Relaxed structures: Pnnm RuSb2(010) on I4/mmm Bi2O2Se(112)

4 cells of RuSb2(010) on 2 of Bi2O2Se(112), with [101] along [11-1]; the film is strained by +1.5% and −4.9% in the plane and +1.6% along its normal. The learned potential PET-MAD placed the film on the substrate, for up to three pairs of terminations. DFT then relaxed up to 6 Å on each side of the interface, with the rest of the substrate held and the rest of the film rigid, and the same atoms of each slab alone.

The interface (36 Bi, 36 O, 28 Ru, 56 Sb and 18 Se atoms), relaxed in r2SCAN+rVV10:
174
Lattice="0 6.7008 0 -10.987 0 0 0 0 60.48" pbc="T T F"
Bi -8.242 0.804 7.56
Bi -2.749 0.804 7.56
Se -5.501 2.231 7.921
Se -0.007 2.231 7.921
O -9.552 5.794 7.898
O -6.933 5.794 7.897
O -4.059 5.794 7.898
O -1.439 5.794 7.897
Bi -8.243 4.15 8.533
Bi -2.75 4.15 8.533
Bi -5.495 6.309 9.484
Bi -0.002 6.309 9.484
Se -8.241 1.183 10.285
Se -2.748 1.183 10.285
O -9.591 4.517 10.303
O -6.894 4.517 10.301
O -4.098 4.517 10.303
O -1.4 4.517 10.301
Bi -5.492 2.854 10.987
Bi 0.001 2.854 10.987
Bi -8.24 5.119 12.082
Bi -2.747 5.119 12.082
Se -5.494 0.055 12.818
Se 0 0.055 12.818
O -9.614 3.405 12.818
O -6.867 3.405 12.818
O -4.12 3.405 12.818
O -1.373 3.405 12.818
Bi -8.24 1.692 13.553
Bi -2.747 1.692 13.553
Bi -5.494 3.993 14.588
Bi 0 3.993 14.588
O -9.614 2.279 15.323
O -6.867 2.279 15.323
O -4.12 2.279 15.323
O -1.373 2.279 15.323
Se -8.24 5.63 15.323
Se -2.747 5.63 15.323
Bi -5.494 0.566 16.059
Bi 0 0.566 16.059
Bi -8.24 2.867 17.093
Bi -2.747 2.867 17.093
O -9.614 1.153 17.829
O -6.867 1.153 17.829
O -4.12 1.153 17.829
O -1.373 1.153 17.829
Se -5.494 4.504 17.829
Se 0 4.504 17.829
Bi -8.24 6.141 18.564
Bi -2.747 6.141 18.564
Bi -5.494 1.741 19.598
Bi 0 1.741 19.598
O -9.614 0.027 20.334
O -6.867 0.027 20.334
O -4.12 0.027 20.334
O -1.373 0.027 20.334
Se -8.24 3.378 20.334
Se -2.747 3.378 20.334
Bi -5.494 5.015 21.07
Bi 0 5.015 21.07
Bi -8.24 0.615 22.104
Bi -2.747 0.615 22.104
Se -5.494 2.252 22.839
Se 0 2.252 22.839
O -9.614 5.602 22.839
O -6.867 5.602 22.839
O -4.12 5.602 22.839
O -1.373 5.602 22.839
Bi -8.223 3.89 23.648
Bi -2.761 3.871 23.616
Bi -5.484 6.216 24.541
Bi -0.001 6.228 24.526
Se -2.747 1.09 25.243
O -9.645 4.522 25.338
Se -8.276 1.123 25.397
O -6.85 4.519 25.366
O -4.118 4.513 25.353
O -1.37 4.503 25.354
Bi -10.916 2.851 26.104
Bi -5.579 2.799 26.25
Bi -2.78 4.888 27.105
Bi -8.196 5.038 27.223
O -4.062 3.283 27.731
O -1.427 3.282 27.702
O -9.6 3.424 27.787
O -6.925 3.382 27.86
Se -5.567 0.099 28.087
Bi -2.63 1.556 28.209
Bi -8.387 1.788 28.563
Se -0.005 0.379 28.78
Sb -0.156 4.06 30.368
Sb -8.447 5.624 30.491
Sb -5.745 0.511 30.663
Sb -3.122 2.752 30.811
Ru -10.715 6.495 31.409
Ru -8.068 1.364 31.506
Ru -5.555 2.847 31.612
Ru -2.16 4.989 31.684
Sb -2.036 0.691 32.435
Sb -10.325 2.192 32.444
Sb -4.684 5.252 32.444
Sb -7.663 3.834 32.511
Sb -10.353 5.574 33.838
Sb -7.602 0.505 33.898
Sb -4.873 2.162 33.931
Sb -2.055 3.92 33.957
Ru -5.292 6.439 34.837
Ru -2.541 1.501 34.879
Ru -10.765 3.147 34.879
Ru -8.066 4.819 34.883
Sb -0.254 0.723 35.847
Sb -8.494 2.398 35.847
Sb -5.747 4.073 35.847
Sb -3.001 5.748 35.847
Sb -5.752 0.724 37.286
Sb -3.005 2.399 37.286
Sb -0.258 4.074 37.286
Sb -8.498 5.75 37.286
Ru -8.047 1.478 38.267
Ru -5.301 3.153 38.267
Ru -2.554 4.828 38.267
Ru -10.794 6.504 38.267
Sb -2.104 0.556 39.252
Sb -10.344 2.231 39.252
Sb -7.597 3.906 39.252
Sb -4.85 5.581 39.252
Sb -7.596 0.553 40.684
Sb -4.85 2.228 40.684
Sb -2.103 3.903 40.684
Sb -10.343 5.578 40.684
Ru -2.552 1.478 41.671
Ru -10.793 3.153 41.671
Ru -8.046 4.829 41.671
Ru -5.299 6.504 41.671
Sb -0.254 0.723 42.65
Sb -8.494 2.398 42.65
Sb -5.747 4.073 42.65
Sb -3.001 5.748 42.65
Sb -5.752 0.724 44.089
Sb -3.005 2.399 44.089
Sb -0.258 4.074 44.089
Sb -8.498 5.75 44.089
Ru -8.047 1.478 45.07
Ru -5.301 3.153 45.07
Ru -2.554 4.828 45.07
Ru -10.794 6.504 45.07
Sb -2.104 0.556 46.055
Sb -10.344 2.231 46.055
Sb -7.597 3.906 46.055
Sb -4.85 5.581 46.055
Sb -7.596 0.553 47.487
Sb -4.85 2.228 47.487
Sb -2.103 3.903 47.487
Sb -10.343 5.578 47.487
Ru -2.557 1.486 48.476
Ru -10.797 3.162 48.476
Ru -8.051 4.837 48.476
Ru -5.304 6.512 48.476
Sb -0.254 0.735 49.428
Sb -8.494 2.41 49.428
Sb -5.748 4.085 49.428
Sb -3.001 5.76 49.428
Sb -5.759 0.732 50.93
Sb -3.013 2.407 50.93
Sb -0.266 4.082 50.93
Sb -8.506 5.758 50.93
Ru -8.092 1.542 51.751
Ru -5.345 3.217 51.751
Ru -2.599 4.893 51.751
Ru -10.839 6.568 51.751
Sb -2.131 0.522 52.954
Sb -10.371 2.197 52.954
Sb -7.624 3.872 52.954
Sb -4.878 5.548 52.954

The strained slab of Pnnm RuSb2(010) alone (28 Ru and 56 Sb atoms), relaxed in r2SCAN+rVV10:
84
Lattice="0 6.7008 0 -10.987 0 0 0 0 35.84" pbc="T T F"
Sb -5.723 0.724 6.646
Sb -2.976 2.398 6.645
Sb -0.23 4.074 6.646
Sb -8.47 5.749 6.646
Ru -8.011 1.393 7.852
Ru -5.263 3.068 7.853
Ru -2.517 4.743 7.852
Ru -10.757 6.419 7.852
Sb -2.096 0.532 8.673
Sb -10.337 2.208 8.673
Sb -7.59 3.883 8.673
Sb -4.843 5.559 8.673
Sb -7.599 0.507 10.154
Sb -4.852 2.183 10.154
Sb -2.106 3.858 10.154
Sb -10.346 5.533 10.154
Ru -2.557 1.448 11.122
Ru -10.797 3.123 11.122
Ru -8.05 4.798 11.122
Ru -5.304 6.474 11.122
Sb -0.264 0.707 12.098
Sb -8.504 2.382 12.098
Sb -5.757 4.058 12.098
Sb -3.011 5.733 12.098
Sb -5.762 0.708 13.537
Sb -3.015 2.383 13.537
Sb -0.268 4.059 13.537
Sb -8.508 5.734 13.537
Ru -8.057 1.462 14.518
Ru -5.311 3.138 14.518
Ru -2.564 4.813 14.518
Ru -10.804 6.488 14.518
Sb -2.114 0.54 15.504
Sb -10.354 2.215 15.504
Sb -7.607 3.89 15.504
Sb -4.86 5.566 15.504
Sb -7.606 0.537 16.935
Sb -4.86 2.212 16.935
Sb -2.113 3.888 16.935
Sb -10.353 5.563 16.935
Ru -2.562 1.463 17.922
Ru -10.803 3.138 17.922
Ru -8.056 4.813 17.922
Ru -5.309 6.488 17.922
Sb -0.264 0.707 18.901
Sb -8.504 2.382 18.901
Sb -5.757 4.058 18.901
Sb -3.011 5.733 18.901
Sb -5.762 0.708 20.34
Sb -3.015 2.383 20.34
Sb -0.268 4.059 20.34
Sb -8.508 5.734 20.34
Ru -8.057 1.462 21.322
Ru -5.311 3.138 21.322
Ru -2.564 4.813 21.322
Ru -10.804 6.488 21.322
Sb -2.114 0.54 22.307
Sb -10.354 2.215 22.307
Sb -7.607 3.89 22.307
Sb -4.86 5.566 22.307
Sb -7.606 0.537 23.738
Sb -4.86 2.212 23.738
Sb -2.113 3.888 23.738
Sb -10.353 5.563 23.738
Ru -2.567 1.471 24.728
Ru -10.807 3.146 24.728
Ru -8.061 4.821 24.728
Ru -5.314 6.496 24.728
Sb -0.264 0.719 25.68
Sb -8.504 2.394 25.68
Sb -5.757 4.07 25.68
Sb -3.011 5.745 25.68
Sb -5.769 0.716 27.182
Sb -3.022 2.391 27.182
Sb -0.276 4.067 27.182
Sb -8.516 5.742 27.182
Ru -8.102 1.527 28.003
Ru -5.355 3.202 28.003
Ru -2.608 4.877 28.003
Ru -10.849 6.552 28.003
Sb -2.141 0.506 29.206
Sb -10.381 2.182 29.206
Sb -7.634 3.857 29.206
Sb -4.887 5.532 29.206
